Relaxed structures from a DFT study of Ni substituting for Mo at the (112)[1-10] symmetric tilt grain boundary in C11b MoSi2

They can include metastable forms and reference structures, such as a clean host or a free molecule. Learned potentials proposed many of the starting structures, and made any amorphous part.

A bicrystal and its third vector (Mo55NiSi112), relaxed in r2SCAN:
168
Lattice="9.056 0 0 4.528 9.0347 0.0072 -0.0001 0.0227 28.1871" pbc="T T T"
Mo 1.132 0.518 0.001
Mo 5.66 0.518 0.002
Mo 5.66 5.035 0.002
Mo 10.188 5.035 0.002
Si 3.395 4.018 1.128
Si 7.924 4.018 1.128
Si 7.924 8.535 1.128
Si 12.451 8.535 1.128
Si 5.659 2.737 1.342
Si 10.187 2.737 1.34
Si 5.659 7.254 1.342
Si 10.187 7.255 1.343
Mo 3.395 1.695 2.202
Mo 7.924 1.695 2.202
Mo 3.396 6.211 2.203
Mo 7.923 6.211 2.203
Si 1.131 0.562 2.742
Si 5.659 0.562 2.744
Si 5.659 5.08 2.743
Si 10.187 5.081 2.744
Si 3.396 3.96 3.555
Si 7.923 3.96 3.555
Si 7.924 8.476 3.555
Si 12.451 8.476 3.555
Mo 5.66 2.825 4.095
Mo 10.188 2.825 4.094
Mo 5.66 7.343 4.093
Mo 10.188 7.343 4.094
Si 3.397 1.706 4.74
Si 7.922 1.706 4.74
Si 3.394 6.224 4.742
Si 7.925 6.224 4.742
Si 1.132 0.551 5.405
Si 5.66 0.557 5.412
Si 5.66 5.073 5.41
Si 10.188 5.074 5.41
Mo 3.395 3.962 6.091
Mo 7.924 3.962 6.091
Mo 7.927 8.477 6.093
Mo 12.448 8.477 6.093
Si 5.66 2.844 6.703
Si 10.188 2.84 6.689
Si 5.66 7.355 6.698
Si 10.188 7.36 6.705
Si 3.397 1.692 7.389
Si 7.922 1.692 7.389
Si 3.398 6.208 7.397
Si 7.921 6.208 7.397
Mo 1.132 0.572 8.007
Mo 5.66 0.577 8.027
Mo 5.66 5.095 8.018
Mo 10.188 5.084 8.036
Si 3.399 3.973 8.692
Si 7.92 3.973 8.692
Si 7.924 8.491 8.688
Si 12.451 8.491 8.688
Si 10.187 2.798 9.291
Si 5.66 2.835 9.361
Si 5.66 7.339 9.361
Si 10.188 7.36 9.369
Mo 3.384 1.718 10.006
Mo 7.935 1.718 10.006
Mo 3.386 6.212 10.021
Mo 7.933 6.212 10.021
Si 1.131 0.569 10.515
Si 10.188 5.129 10.534
Si 5.66 0.581 10.556
Si 5.66 5.099 10.553
Si 3.377 3.958 11.385
Si 7.942 3.958 11.386
Si 7.926 8.5 11.362
Si 12.449 8.5 11.362
Ni 10.187 2.704 11.659
Mo 5.659 2.851 11.897
Mo 10.187 7.338 11.905
Mo 5.659 7.403 11.904
Si 3.401 1.835 12.755
Si 7.917 1.835 12.755
Si 3.388 6.32 12.78
Si 7.931 6.321 12.781
Si 1.131 0.588 12.944
Si 10.186 4.781 12.888
Si 5.659 0.511 12.966
Si 5.659 5.062 12.966
Mo 3.498 4.071 14.115
Mo 7.82 4.071 14.115
Mo 7.912 8.574 14.079
Mo 12.463 8.574 14.079
Si 1.131 0.558 15.214
Si 5.659 0.558 15.227
Si 5.659 5.054 15.242
Si 10.187 5.061 15.162
Si 3.403 1.84 15.439
Si 7.916 1.84 15.439
Si 3.394 6.347 15.428
Si 7.924 6.347 15.428
Mo 5.659 2.857 16.313
Mo 10.187 2.872 16.283
Mo 5.659 7.397 16.287
Mo 10.187 7.386 16.266
Si 3.4 4.007 16.837
Si 7.918 4.007 16.837
Si 7.921 8.521 16.832
Si 12.453 8.521 16.832
Si 1.131 0.609 17.642
Si 5.659 0.607 17.646
Si 10.187 5.125 17.627
Si 5.659 5.129 17.651
Mo 3.394 1.742 18.18
Mo 7.924 1.742 18.18
Mo 3.393 6.262 18.177
Mo 7.925 6.262 18.177
Si 5.659 2.862 18.843
Si 10.187 2.862 18.825
Si 5.659 7.382 18.83
Si 10.187 7.377 18.821
Si 3.394 4.014 19.499
Si 7.924 4.014 19.499
Si 7.923 8.53 19.498
Si 12.451 8.53 19.498
Mo 1.131 0.61 20.177
Mo 5.659 0.61 20.175
Mo 5.659 5.129 20.177
Mo 10.187 5.127 20.17
Si 3.394 1.73 20.791
Si 7.924 1.73 20.791
Si 3.394 6.249 20.789
Si 7.924 6.249 20.789
Si 5.659 2.879 21.486
Si 10.187 2.88 21.482
Si 5.659 7.397 21.485
Si 10.187 7.396 21.482
Mo 3.395 4 22.099
Mo 7.923 4 22.099
Mo 7.924 8.516 22.099
Mo 12.451 8.516 22.099
Si 1.131 0.597 22.775
Si 5.659 0.596 22.775
Si 5.659 5.114 22.777
Si 10.187 5.114 22.773
Si 3.395 1.747 23.444
Si 7.923 1.747 23.444
Si 3.395 6.264 23.444
Si 7.924 6.264 23.444
Mo 5.659 2.866 24.098
Mo 10.187 2.866 24.097
Mo 5.659 7.384 24.097
Mo 10.187 7.383 24.097
Si 3.395 4.002 24.631
Si 7.923 4.002 24.631
Si 7.923 8.519 24.631
Si 12.451 8.519 24.631
Si 1.131 0.605 25.441
Si 5.659 0.605 25.441
Si 5.659 5.122 25.442
Si 10.187 5.122 25.44
Mo 3.395 1.738 25.987
Mo 7.923 1.738 25.987
Mo 3.395 6.255 25.987
Mo 7.923 6.255 25.987
Si 5.659 2.781 26.844
Si 10.187 2.781 26.843
Si 5.659 7.298 26.844
Si 10.187 7.298 26.844
Si 3.395 4.059 27.056
Si 7.923 4.059 27.056
Si 7.923 8.577 27.057
Si 12.451 8.577 27.057
